Relaxed point defects in BiGaO3 (Pcca)

Each is one defect in a periodic cell, named by the atoms that it adds and removes. Nearby atoms may have rearranged, and its site needn't be the most stable one. Unless it was free, the lattice is the bulk crystal's, which may come from another functional.

One O vacancy (Bi16Ga16O47, charge +2), loosely relaxed in r2SCAN:
79
Lattice="10.8632 0 0 5.4316 0 -9.9682 5.4316 10.2833 0" pbc="T T T"
O 10.427 8.992 -9.567
O 15.806 9.024 -9.578
O 10.384 3.908 -9.534
O 15.77 3.859 -9.524
O 8.711 1.124 -9.385
O 14.169 1.065 -9.296
O 8.683 6.243 -9.302
O 14.112 6.277 -9.349
Ga 14.296 2.861 -9.048
Bi 6.791 0.009 -8.893
Bi 17.601 10.23 -8.853
Bi 17.621 5.083 -8.8
Bi 12.105 5.267 -8.832
Ga 9.499 2.596 -8.57
Ga 9.427 7.785 -8.583
Ga 14.894 7.772 -8.569
O 10.842 1.909 -7.467
O 8.14 3.393 -7.53
O 10.829 7.087 -7.47
O 16.267 7.129 -7.466
O 13.506 8.575 -7.55
O 13.545 3.402 -7.444
O 19.035 8.58 -7.424
Ga 12.212 2.585 -6.389
Ga 12.262 7.766 -6.393
Ga 17.67 7.76 -6.395
Bi 14.959 5.091 -6.156
Bi 4.07 -0.001 -6.059
Bi 9.612 5.272 -6.133
Bi 14.989 10.221 -6.098
Ga 7.43 2.849 -5.908
O 7.57 1.055 -5.665
O 13.03 6.233 -5.678
O 13.013 1.112 -5.585
O 7.606 6.266 -5.629
O 5.956 3.848 -5.424
O 11.336 3.896 -5.413
O 11.301 8.981 -5.379
O 16.783 9.008 -5.358
O 8.617 3.741 -4.699
O 14.087 3.87 -4.593
O 14.031 8.942 -4.623
O 8.637 9.034 -4.575
O 10.296 1.089 -4.351
O 15.739 6.242 -4.382
O 4.884 1.095 -4.316
O 10.286 6.229 -4.322
Bi 12.292 5.112 -3.898
Bi 6.753 5.22 -3.878
Bi 12.244 10.224 -3.876
Bi 12.234 0.002 -3.84
Ga 4.125 2.612 -3.572
Ga 14.974 7.739 -3.577
Ga 9.565 7.773 -3.574
Ga 9.582 2.598 -3.542
O 2.751 1.978 -2.472
O 8.182 1.987 -2.47
O 5.455 3.437 -2.505
O 10.898 3.437 -2.518
O 8.187 7.128 -2.463
O 13.62 7.069 -2.466
O 10.92 8.524 -2.507
O 16.301 8.529 -2.497
Ga 6.74 2.594 -1.451
Ga 12.197 2.609 -1.423
Ga 12.226 7.732 -1.404
Ga 6.767 7.77 -1.405
Bi 4.06 0.017 -1.145
Bi 3.996 5.131 -1.098
Bi 9.538 5.242 -1.117
Bi 14.919 10.242 -1.111
O 11.415 1.1 -0.687
O 6.008 6.236 -0.676
O 6.005 1.097 -0.645
O 11.415 6.255 -0.609
O 13.068 3.884 -0.398
O 7.667 9.047 -0.403
O 7.673 3.753 -0.284
O 13.14 8.943 -0.34

One Ga vacancy (Bi16Ga15O48, charge -3), loosely relaxed in r2SCAN:
79
Lattice="10.8632 0 0 5.4316 0 -9.9682 5.4316 10.2833 0" pbc="T T T"
O 13.903 1.325 -9.653
O 10.498 3.895 -9.562
O 8.667 1.268 -9.452
O 14.098 6.355 -9.491
O 15.761 9.119 -9.451
O 15.756 3.918 -9.43
O 8.713 6.249 -9.402
O 10.27 9.219 -9.36
Bi 17.626 10.237 -8.852
Bi 6.736 0.165 -8.789
Bi 17.696 4.999 -8.792
Bi 12.238 5.2 -8.848
Ga 14.833 2.544 -8.589
Ga 9.576 2.622 -8.562
Ga 9.491 7.722 -8.579
Ga 14.923 7.727 -8.555
O 5.151 1.562 -7.608
O 8.346 3.584 -7.612
O 10.883 1.8 -7.494
O 13.494 3.338 -7.531
O 16.222 6.998 -7.451
O 10.867 7.072 -7.501
O 18.932 8.349 -7.535
O 13.567 8.442 -7.505
Ga 12.216 2.557 -6.385
Ga 12.236 7.725 -6.411
Ga 17.616 7.669 -6.404
Bi 4.195 0.003 -6.178
Bi 9.369 5.114 -6.163
Bi 9.494 0.031 -6.007
Bi 14.955 5.076 -6.016
O 13.114 1.117 -5.648
O 11.299 3.954 -5.593
O 7.385 6.114 -5.626
O 11.611 9.268 -5.599
O 13.037 6.31 -5.538
O 16.819 9.042 -5.464
O 8.044 1.373 -5.074
O 5.554 3.744 -5.043
O 13.878 3.852 -4.553
O 8.65 8.937 -4.552
O 10.572 1.211 -4.529
O 10.357 6.418 -4.522
O 4.855 1.048 -4.396
O 8.703 4.058 -4.383
O 15.683 6.263 -4.332
O 14.166 9.112 -4.337
Bi 12.097 5.114 -3.936
Bi 17.792 10.244 -3.935
Bi 6.863 0.102 -3.832
Ga 9.369 2.44 -3.762
Bi 6.71 5.015 -3.807
Ga 4.268 2.689 -3.741
Ga 9.536 7.711 -3.516
Ga 14.967 7.712 -3.48
O 10.842 3.227 -2.62
O 2.845 1.926 -2.532
O 10.888 8.445 -2.464
O 16.363 8.454 -2.474
O 8.202 1.848 -2.392
O 5.503 3.256 -2.409
O 8.227 6.996 -2.39
O 13.623 6.973 -2.401
Ga 12.243 2.576 -1.564
Ga 6.844 7.738 -1.376
Ga 12.219 7.692 -1.393
Ga 6.851 2.547 -1.276
Bi 9.509 0.046 -1.132
Bi 4.013 0.064 -1.127
Bi 4.076 5.122 -1.123
Bi 9.56 5.14 -1.126
O 11.393 1.238 -0.566
O 13.034 3.952 -0.571
O 5.909 1.152 -0.507
O 7.657 4.032 -0.524
O 11.4 6.321 -0.481
O 5.921 6.39 -0.505
O 13.079 9.08 -0.517
O 7.595 9.157 -0.478

One Ga vacancy (Bi16Ga15O48, charge -2, atomic moments summing to 0.9 μB), loosely relaxed in r2SCAN:
79
Lattice="10.8632 0 0 5.4316 0 -9.9682 5.4316 10.2833 0" pbc="T T T"
O 13.921 1.325 -9.638
O 10.529 3.902 -9.583
O 14.109 6.357 -9.536
O 8.66 1.321 -9.42
O 15.74 3.943 -9.442
O 8.687 6.267 -9.427
O 15.744 9.14 -9.417
O 10.287 9.198 -9.328
Bi 12.272 5.196 -8.866
Bi 6.739 0.164 -8.775
Bi 17.648 5.073 -8.838
Bi 17.64 10.238 -8.846
Ga 14.858 2.546 -8.585
Ga 9.65 2.631 -8.567
Ga 9.485 7.706 -8.574
Ga 14.919 7.715 -8.566
O 5.185 1.57 -7.607
O 18.929 8.358 -7.55
O 10.915 1.791 -7.489
O 13.514 3.338 -7.519
O 8.519 3.685 -7.522
O 16.248 6.969 -7.488
O 13.515 8.358 -7.532
O 10.761 6.962 -7.398
Ga 12.225 2.562 -6.377
Ga 12.205 7.69 -6.397
Ga 17.624 7.67 -6.422
Bi 4.192 0.016 -6.181
Bi 9.399 5.125 -6.087
Bi 9.486 0.024 -6.02
Bi 14.931 5.079 -6.026
O 7.444 6.114 -5.65
O 13.131 1.143 -5.619
O 11.302 3.998 -5.612
O 11.593 9.248 -5.613
O 13.026 6.315 -5.49
O 16.819 9.045 -5.495
O 8.037 1.365 -5.076
O 5.528 3.743 -5.077
O 10.575 1.224 -4.574
O 8.634 8.938 -4.563
O 13.866 3.862 -4.531
O 10.324 6.392 -4.508
O 4.864 1.044 -4.398
O 8.702 4.048 -4.363
O 15.704 6.276 -4.359
O 14.171 9.111 -4.347
Bi 12.128 5.107 -3.898
Bi 17.777 10.245 -3.946
Bi 6.863 0.087 -3.842
Ga 9.365 2.414 -3.762
Bi 6.679 4.988 -3.817
Ga 4.26 2.674 -3.742
Ga 9.485 7.713 -3.51
Ga 14.962 7.706 -3.488
O 10.854 3.204 -2.633
O 2.856 1.92 -2.522
O 10.852 8.414 -2.464
O 16.341 8.446 -2.464
O 8.202 1.82 -2.392
O 5.524 3.263 -2.442
O 13.594 6.95 -2.439
O 8.183 6.968 -2.408
Ga 12.25 2.57 -1.554
Ga 6.833 7.745 -1.371
Ga 12.22 7.699 -1.409
Ga 6.853 2.541 -1.287
Bi 9.544 5.129 -1.165
Bi 9.522 0.043 -1.115
Bi 4.011 0.086 -1.1
Bi 4.078 5.131 -1.114
O 7.655 4.045 -0.564
O 13.037 3.963 -0.571
O 5.905 1.178 -0.481
O 11.394 1.249 -0.54
O 11.394 6.334 -0.48
O 5.905 6.422 -0.462
O 13.071 9.09 -0.539
O 7.593 9.176 -0.497

One Bi vacancy (Bi15Ga16O48, charge -3), loosely relaxed in r2SCAN:
79
Lattice="10.8632 0 0 5.4316 0 -9.9682 5.4316 10.2833 0" pbc="T T T"
O 14.043 1.202 -9.484
O 10.303 3.956 -9.47
O 8.694 6.377 -9.51
O 8.568 1.266 -9.428
O 14.071 6.224 -9.359
O 15.798 9.148 -9.418
O 15.786 4.106 -9.297
O 10.382 9.119 -9.298
Bi 12.229 0.007 -8.887
Bi 12.234 5.024 -8.853
Bi 17.65 5.276 -8.845
Ga 15.197 2.437 -8.717
Ga 14.657 7.868 -8.714
Ga 9.465 2.567 -8.569
Ga 9.516 7.734 -8.548
O 13.63 3.268 -7.608
O 16.181 7.007 -7.573
O 10.877 1.89 -7.525
O 8.14 3.323 -7.454
O 18.927 8.382 -7.535
O 10.813 6.958 -7.422
O 5.306 1.831 -7.267
O 13.649 8.456 -7.28
Ga 12.29 2.574 -6.497
Ga 17.548 7.685 -6.481
Ga 6.792 2.532 -6.435
Ga 12.191 7.732 -6.425
Bi 14.94 5.142 -6.213
Bi 4.169 0.003 -6.147
Bi 9.505 5.134 -6.112
Bi 14.837 10.264 -6.144
O 13.089 1.169 -5.584
O 11.418 3.934 -5.554
O 5.975 3.974 -5.56
O 7.591 6.325 -5.567
O 13.032 6.288 -5.578
O 16.762 9.08 -5.543
O 7.605 1.193 -5.446
O 11.39 9.067 -5.421
O 10.35 1.209 -4.5
O 14.118 3.923 -4.52
O 8.667 3.961 -4.459
O 10.348 6.296 -4.47
O 15.761 6.347 -4.529
O 8.656 9.049 -4.494
O 4.861 1.123 -4.398
O 14.139 9.139 -4.394
Bi 17.653 10.276 -3.951
Bi 6.765 5.147 -3.916
Bi 12.252 5.107 -3.917
Bi 12.22 10.277 -3.773
Ga 4.026 2.543 -3.551
Ga 9.513 2.561 -3.566
Ga 9.54 7.715 -3.576
Ga 15.024 7.745 -3.555
O 10.93 8.423 -2.551
O 8.146 1.837 -2.522
O 2.599 1.915 -2.488
O 5.425 3.259 -2.523
O 10.86 3.372 -2.533
O 8.229 6.884 -2.504
O 13.658 7.01 -2.493
O 16.473 8.36 -2.517
Ga 6.788 2.523 -1.438
Ga 6.91 7.644 -1.353
Ga 12.278 7.751 -1.442
Ga 12.156 2.629 -1.329
Bi 4.081 5.159 -1.138
Bi 9.521 5.151 -1.083
Bi 3.853 0.016 -0.959
Bi 9.747 0.005 -0.93
O 7.615 3.938 -0.58
O 11.392 6.393 -0.553
O 13.086 9.146 -0.569
O 5.92 1.174 -0.549
O 13.018 4.069 -0.548
O 5.98 6.268 -0.533
O 11.074 1.623 -0.262
O 7.919 8.713 -0.278

One Bi vacancy (Bi15Ga16O48, charge -2, atomic moments summing to 0.9 μB), loosely relaxed in r2SCAN:
79
Lattice="10.8632 0 0 5.4316 0 -9.9682 5.4316 10.2833 0" pbc="T T T"
O 8.543 1.32 -9.471
O 10.317 3.964 -9.451
O 8.679 6.384 -9.506
O 14.05 1.163 -9.418
O 14.07 6.247 -9.395
O 15.78 9.209 -9.352
O 15.779 4.103 -9.319
O 10.39 9.11 -9.297
Bi 12.227 0.005 -8.898
Bi 12.244 5.045 -8.851
Bi 17.64 5.267 -8.85
Ga 15.182 2.458 -8.691
Ga 14.672 7.859 -8.696
Ga 9.489 2.561 -8.568
Ga 9.505 7.736 -8.548
O 10.932 1.823 -7.575
O 13.636 3.285 -7.607
O 16.178 7.003 -7.582
O 18.878 8.441 -7.586
O 8.185 3.3 -7.427
O 10.778 6.976 -7.398
O 5.325 1.845 -7.27
O 13.635 8.451 -7.287
Ga 12.306 2.566 -6.505
Ga 17.539 7.692 -6.489
Ga 6.808 2.537 -6.419
Ga 12.184 7.722 -6.415
Bi 4.2 0.001 -6.153
Bi 14.94 5.137 -6.192
Bi 9.502 5.129 -6.114
Bi 14.813 10.253 -6.132
O 13.1 1.145 -5.624
O 11.41 3.911 -5.573
O 5.982 3.977 -5.556
O 7.591 6.337 -5.585
O 13.024 6.269 -5.589
O 16.743 9.083 -5.561
O 7.597 1.191 -5.423
O 11.401 9.059 -5.399
O 10.354 1.202 -4.513
O 14.114 3.901 -4.514
O 10.35 6.288 -4.46
O 15.76 6.351 -4.513
O 8.65 9.035 -4.532
O 4.861 1.108 -4.389
O 8.671 3.96 -4.448
O 14.131 9.138 -4.381
Bi 17.662 10.276 -3.988
Bi 12.241 5.083 -3.926
Bi 6.776 5.157 -3.919
Bi 12.216 10.274 -3.756
Ga 9.524 2.556 -3.568
Ga 9.533 7.716 -3.59
Ga 4.04 2.534 -3.547
Ga 15.012 7.744 -3.546
O 10.901 3.352 -2.558
O 8.18 1.826 -2.489
O 2.633 1.861 -2.461
O 5.43 3.257 -2.519
O 8.208 6.897 -2.521
O 13.646 7.002 -2.486
O 10.898 8.436 -2.53
O 16.439 8.401 -2.485
Ga 12.263 7.739 -1.452
Ga 6.799 2.534 -1.447
Ga 6.907 7.654 -1.357
Ga 12.174 2.612 -1.325
Bi 4.085 5.161 -1.13
Bi 9.519 5.153 -1.1
Bi 3.858 0.043 -0.95
Bi 15.175 10.273 -0.918
O 5.925 1.172 -0.557
O 7.619 3.941 -0.572
O 13.015 4.072 -0.559
O 13.075 9.156 -0.589
O 5.976 6.289 -0.524
O 11.372 6.408 -0.534
O 11.043 1.62 -0.285
O 7.942 8.738 -0.311

One interstitial O atom (Bi16Ga16O49, charge -2), loosely relaxed in r2SCAN:
81
Lattice="10.8632 0 0 5.4316 0 -9.9682 5.4316 10.2833 0" pbc="T T T"
O 13.936 6.597 -9.933
O 10.328 3.881 -9.509
O 8.674 1.143 -9.416
O 14.073 1.162 -9.42
O 15.616 4.086 -9.421
O 8.657 6.249 -9.366
O 15.74 9.001 -9.404
O 10.314 9.067 -9.385
Bi 12.304 5.183 -8.93
Bi 6.757 0.038 -8.82
Bi 17.592 5.101 -8.835
Bi 17.624 10.249 -8.821
Ga 9.489 2.572 -8.569
Ga 14.905 2.59 -8.577
Ga 14.729 7.617 -8.484
Ga 9.512 7.651 -8.512
O 5.419 1.909 -7.503
O 8.124 3.276 -7.496
O 13.556 3.29 -7.497
O 13.565 6.38 -7.479
O 16.255 6.931 -7.51
O 18.984 8.417 -7.492
O 13.565 8.832 -7.48
O 10.834 1.914 -7.431
O 10.86 6.936 -7.422
Ga 12.407 7.612 -6.469
Ga 6.786 2.571 -6.39
Ga 12.238 2.584 -6.385
Ga 17.622 7.644 -6.439
Bi 9.534 0.041 -6.133
Bi 9.571 5.101 -6.121
Bi 9.53 10.26 -6.134
Bi 14.845 5.201 -6.026
O 7.643 6.252 -5.596
O 16.842 9.069 -5.56
O 7.62 1.152 -5.541
O 13.084 1.167 -5.541
O 5.962 3.89 -5.45
O 11.547 4.084 -5.527
O 11.416 9.005 -5.542
O 13.214 6.596 -5.025
O 4.905 1.164 -4.495
O 10.435 1.232 -4.483
O 8.713 3.888 -4.488
O 8.701 9.079 -4.52
O 10.319 6.264 -4.449
O 15.884 6.39 -4.45
O 14.191 9.194 -4.401
O 14.066 3.974 -4.271
Bi 6.81 5.111 -3.902
Bi 12.221 10.208 -3.924
Bi 17.654 10.213 -3.895
Bi 12.229 5.171 -3.742
Ga 9.53 7.703 -3.625
Ga 14.915 7.697 -3.568
Ga 4.075 2.524 -3.546
Ga 9.517 2.523 -3.547
O 8.092 7.025 -2.646
O 2.737 1.755 -2.456
O 8.173 1.751 -2.499
O 5.454 3.227 -2.503
O 10.88 3.264 -2.503
O 10.883 8.362 -2.506
O 16.32 8.467 -2.503
O 13.679 7.033 -2.323
Ga 6.808 2.517 -1.437
Ga 12.226 2.52 -1.44
Ga 6.84 7.683 -1.412
Ga 12.217 7.699 -1.369
Bi 9.5 5.177 -1.243
Bi 4.054 5.114 -1.091
Bi 9.504 10.21 -1.064
Bi 14.935 10.221 -1.089
O 7.673 3.967 -0.7
O 5.846 6.381 -0.552
O 7.536 9.194 -0.577
O 5.958 1.161 -0.5
O 11.292 1.237 -0.508
O 13.011 3.895 -0.497
O 11.412 6.271 -0.546
O 13.025 9.083 -0.467

One interstitial O atom (Bi16Ga16O49, charge -1, atomic moments summing to 0.9 μB), loosely relaxed in r2SCAN:
81
Lattice="10.8632 0 0 5.4316 0 -9.9682 5.4316 10.2833 0" pbc="T T T"
O 13.922 6.605 -9.909
O 10.322 3.905 -9.505
O 8.692 1.145 -9.42
O 14.058 1.198 -9.425
O 15.628 4.091 -9.393
O 8.664 6.26 -9.387
O 15.746 8.995 -9.391
O 10.311 9.093 -9.355
Bi 12.277 5.157 -8.951
Bi 6.78 0.023 -8.829
Bi 17.615 5.102 -8.829
Bi 17.625 10.253 -8.818
Ga 9.51 2.567 -8.569
Ga 14.929 2.587 -8.559
Ga 9.534 7.643 -8.515
Ga 14.772 7.592 -8.487
O 5.428 1.861 -7.503
O 10.887 1.919 -7.454
O 8.138 3.26 -7.492
O 16.26 6.883 -7.475
O 18.998 8.393 -7.496
O 13.555 8.736 -7.5
O 13.649 3.325 -7.393
O 13.64 6.296 -7.441
O 10.898 6.906 -7.441
Ga 12.4 7.597 -6.453
Ga 6.772 2.571 -6.41
Ga 12.253 2.589 -6.361
Ga 17.632 7.65 -6.442
Bi 9.52 0.044 -6.139
Bi 9.567 5.099 -6.124
Bi 9.524 10.249 -6.139
Bi 14.816 5.195 -5.999
O 5.928 3.989 -5.571
O 7.663 6.284 -5.565
O 11.415 9.002 -5.552
O 16.845 9.098 -5.599
O 7.611 1.179 -5.523
O 13.095 1.181 -5.507
O 11.541 4.088 -5.522
O 13.2 6.589 -5.011
O 4.925 1.192 -4.532
O 10.425 1.258 -4.535
O 8.679 3.895 -4.488
O 15.859 6.392 -4.483
O 8.699 9.1 -4.482
O 10.315 6.264 -4.446
O 14.188 9.204 -4.41
O 14.085 3.995 -4.283
Bi 6.819 5.136 -3.899
Bi 12.212 10.213 -3.926
Bi 17.636 10.217 -3.897
Bi 12.184 5.176 -3.728
Ga 9.496 2.518 -3.557
Ga 9.508 7.694 -3.613
Ga 14.88 7.696 -3.569
Ga 4.072 2.512 -3.549
O 8.068 6.972 -2.652
O 8.172 1.73 -2.499
O 2.729 1.763 -2.47
O 5.469 3.222 -2.537
O 10.865 3.251 -2.512
O 10.857 8.348 -2.49
O 16.303 8.422 -2.518
O 13.649 7.013 -2.332
Ga 6.808 2.509 -1.447
Ga 12.219 2.523 -1.442
Ga 6.832 7.675 -1.416
Ga 12.208 7.707 -1.358
Bi 9.517 5.176 -1.209
Bi 4.039 5.125 -1.11
Bi 9.515 10.205 -1.063
Bi 14.942 10.238 -1.076
O 7.662 3.968 -0.703
O 7.519 9.21 -0.625
O 5.949 1.173 -0.492
O 11.296 1.263 -0.468
O 13.004 3.918 -0.526
O 11.399 6.295 -0.506
O 5.844 6.377 -0.539
O 13.024 9.11 -0.49

One interstitial Ga atom (Bi16Ga17O48, charge +3), loosely relaxed in r2SCAN:
81
Lattice="10.8632 0 0 5.4316 0 -9.9682 5.4316 10.2833 0" pbc="T T T"
O 8.622 1.28 -9.512
O 10.386 3.854 -9.498
O 14.174 1.077 -9.393
O 15.698 4.052 -9.382
O 8.703 6.271 -9.358
O 13.951 6.399 -9.384
O 10.491 9.015 -9.371
O 15.728 9.146 -9.341
Ga 12.187 7.714 -9.116
Bi 6.742 0.419 -8.756
Bi 17.641 5.139 -8.832
Bi 17.659 10.273 -8.829
Bi 12.265 4.717 -8.748
Ga 14.926 2.568 -8.621
Ga 9.493 2.569 -8.528
Ga 15.024 7.666 -8.526
Ga 9.36 7.771 -8.543
O 11.011 7.087 -7.661
O 13.362 8.318 -7.664
O 5.505 1.954 -7.559
O 13.464 3.159 -7.575
O 10.824 1.812 -7.464
O 8.138 3.319 -7.487
O 16.263 6.958 -7.373
O 18.977 8.468 -7.398
Ga 12.151 2.508 -6.336
Ga 6.823 2.624 -6.343
Ga 17.633 7.707 -6.311
Ga 12.179 7.693 -6.241
Bi 4.044 0.012 -6.058
Bi 9.509 0.002 -6.111
Bi 9.49 5.141 -6.122
Bi 14.951 5.146 -6.056
O 7.596 1.154 -5.565
O 11.433 4.022 -5.589
O 5.933 3.95 -5.463
O 7.629 6.291 -5.51
O 16.818 9.152 -5.515
O 13.082 1.218 -5.446
O 13.163 6.405 -5.394
O 11.291 9.06 -5.416
O 10.441 6.43 -4.628
O 4.921 1.201 -4.458
O 10.356 1.236 -4.547
O 8.679 3.937 -4.507
O 15.818 6.321 -4.478
O 8.635 9.125 -4.454
O 14.033 9.058 -4.536
O 14.095 3.978 -4.405
Bi 6.78 0.021 -3.865
Bi 12.197 0.032 -3.862
Bi 6.807 5.112 -3.862
Bi 12.218 5.134 -3.866
Ga 9.616 7.771 -3.657
Ga 9.517 2.571 -3.561
Ga 14.851 7.664 -3.644
Ga 4.081 2.573 -3.55
O 8.262 6.979 -2.598
O 16.239 8.437 -2.615
O 2.744 1.821 -2.468
O 8.21 1.782 -2.478
O 5.464 3.297 -2.503
O 10.865 3.335 -2.514
O 10.905 8.469 -2.463
O 13.594 6.935 -2.435
Ga 6.811 7.706 -1.753
Ga 6.782 2.495 -1.471
Ga 12.26 2.629 -1.472
Ga 12.237 7.703 -1.379
Bi 4.105 5.203 -1.082
Bi 9.481 5.216 -1.073
Bi 9.475 10.218 -1.081
Bi 14.964 10.22 -1.084
O 5.982 1.05 -0.619
O 13.037 4.077 -0.606
O 11.338 1.313 -0.515
O 7.673 3.823 -0.506
O 6.075 6.486 -0.484
O 7.503 8.934 -0.472
O 11.277 6.45 -0.382
O 13.182 8.956 -0.363

One interstitial Ga atom (Bi16Ga17O48, charge +1), loosely relaxed in r2SCAN:
81
Lattice="10.8632 0 0 5.4316 0 -9.9682 5.4316 10.2833 0" pbc="T T T"
O 10.255 3.822 -9.582
O 14.092 1.251 -9.484
O 15.797 3.952 -9.481
O 14.228 6.423 -9.493
O 8.587 1.168 -9.41
O 8.728 6.324 -9.406
O 10.245 9.209 -9.446
O 15.807 9.162 -9.331
Ga 12.466 7.095 -9.018
Bi 17.694 5.136 -8.909
Bi 12.27 0.008 -8.848
Bi 6.688 0.064 -8.779
Ga 15.008 2.565 -8.573
Ga 9.417 7.81 -8.58
Ga 9.469 2.525 -8.519
Bi 12.099 4.431 -8.472
Ga 15.165 7.669 -8.519
O 5.575 1.851 -7.585
O 10.985 7.264 -7.635
O 13.505 8.112 -7.599
O 8.177 3.369 -7.465
O 18.976 8.5 -7.454
O 10.719 1.673 -7.368
O 16.397 6.924 -7.406
O 13.82 3.193 -7.265
Ga 12.154 2.532 -6.412
Ga 6.829 2.619 -6.401
Ga 17.694 7.722 -6.319
Ga 12.214 7.72 -6.212
Bi 4.043 0.06 -6.088
Bi 9.541 5.145 -6.088
Bi 14.924 5.15 -6.053
Bi 14.911 10.27 -6.132
O 7.646 1.232 -5.511
O 13.032 1.212 -5.478
O 5.954 3.972 -5.511
O 7.688 6.323 -5.489
O 16.804 9.129 -5.519
O 11.35 9.161 -5.484
O 11.405 3.93 -5.434
O 13.076 6.341 -5.366
O 10.426 6.436 -4.55
O 10.283 1.13 -4.481
O 4.911 1.234 -4.47
O 8.714 3.981 -4.489
O 15.828 6.367 -4.452
O 13.971 9.03 -4.54
O 8.64 9.119 -4.517
O 14.122 4.029 -4.334
Bi 12.184 0.038 -3.879
Bi 6.783 0.07 -3.861
Bi 6.805 5.133 -3.871
Bi 12.208 5.115 -3.774
Ga 9.513 2.566 -3.592
Ga 14.852 7.704 -3.624
Ga 9.54 7.769 -3.621
Ga 4.088 2.592 -3.519
O 8.146 7.056 -2.594
O 16.2 8.574 -2.61
O 8.132 1.911 -2.51
O 10.885 3.216 -2.51
O 5.472 3.339 -2.499
O 13.568 6.97 -2.469
O 10.853 8.512 -2.486
O 2.795 1.798 -2.428
Ga 6.715 7.793 -1.684
Ga 6.762 2.56 -1.402
Ga 12.261 2.557 -1.423
Ga 12.2 7.724 -1.435
Bi 9.47 0.049 -1.152
Bi 9.435 5.108 -1.077
Bi 4.145 5.213 -1.133
Bi 9.46 10.242 -1.033
O 5.901 1.106 -0.601
O 11.428 1.134 -0.552
O 13.042 4.037 -0.649
O 5.988 6.489 -0.592
O 11.335 6.378 -0.507
O 13.08 9.063 -0.49
O 7.629 3.823 -0.352
O 7.476 8.752 -0.26

O in place of one Ga atom (Bi16Ga15O49, charge +1, atomic moments summing to 1.8 μB), loosely relaxed in r2SCAN:
80
Lattice="10.8632 0 0 5.4316 0 -9.9682 5.4316 10.2833 0" pbc="T T T"
O 13.88 1.382 -9.731
O 10.569 3.856 -9.663
O 8.732 6.284 -9.478
O 14.129 6.366 -9.524
O 8.592 1.327 -9.399
O 15.807 3.949 -9.42
O 10.225 9.191 -9.343
O 15.719 9.157 -9.341
Bi 12.281 5.176 -8.942
Bi 17.643 10.265 -8.908
Bi 17.758 5.122 -8.82
Bi 6.632 0.12 -8.745
Ga 9.658 2.629 -8.622
Ga 14.85 2.551 -8.644
Ga 9.476 7.697 -8.551
Ga 14.91 7.709 -8.531
O 5.057 1.499 -7.596
O 13.519 3.386 -7.566
O 10.911 1.751 -7.534
O 8.628 3.77 -7.543
O 18.906 8.326 -7.532
O 10.779 6.947 -7.394
O 16.185 6.933 -7.394
O 13.555 8.394 -7.442
Ga 12.224 2.569 -6.484
Ga 12.212 7.673 -6.375
Ga 17.604 7.663 -6.392
Bi 4.048 0.003 -6.158
Bi 14.955 5.141 -6.09
Bi 9.532 5.152 -6.075
Bi 14.922 10.225 -6.098
O 6.804 2.583 -6.004
O 13.073 1.218 -5.558
O 11.366 3.953 -5.573
O 7.545 6.167 -5.577
O 13.123 6.231 -5.588
O 16.746 9.139 -5.602
O 11.469 9.164 -5.549
O 7.522 1.681 -5.258
O 6.037 3.446 -5.248
O 10.298 1.201 -4.515
O 15.835 6.292 -4.453
O 10.451 6.42 -4.504
O 8.495 8.946 -4.516
O 14.154 3.911 -4.43
O 14.066 9.093 -4.447
O 4.796 0.99 -4.322
O 8.786 4.099 -4.304
Bi 12.224 0.024 -3.916
Bi 12.259 5.064 -3.883
Bi 6.91 5.189 -3.709
Bi 12.07 10.148 -3.735
Ga 9.479 7.715 -3.586
Ga 14.96 7.702 -3.595
Ga 4.141 2.528 -3.512
Ga 9.513 2.564 -3.543
O 13.573 6.937 -2.581
O 10.901 8.447 -2.57
O 16.349 8.453 -2.594
O 8.185 1.802 -2.476
O 5.513 3.276 -2.485
O 10.946 3.255 -2.528
O 8.125 6.912 -2.531
O 2.756 1.831 -2.429
Ga 12.27 7.67 -1.456
Ga 12.254 2.562 -1.37
Ga 6.791 7.761 -1.437
Ga 6.855 2.534 -1.326
Bi 9.479 0.056 -1.158
Bi 4.132 5.102 -1.168
Bi 9.634 5.133 -1.103
Bi 3.936 0.061 -1.016
O 13.034 9.13 -0.652
O 7.692 4.054 -0.643
O 5.934 6.374 -0.585
O 5.873 1.168 -0.536
O 11.321 1.253 -0.463
O 13.103 3.956 -0.502
O 11.449 6.367 -0.472
O 7.525 9.144 -0.493
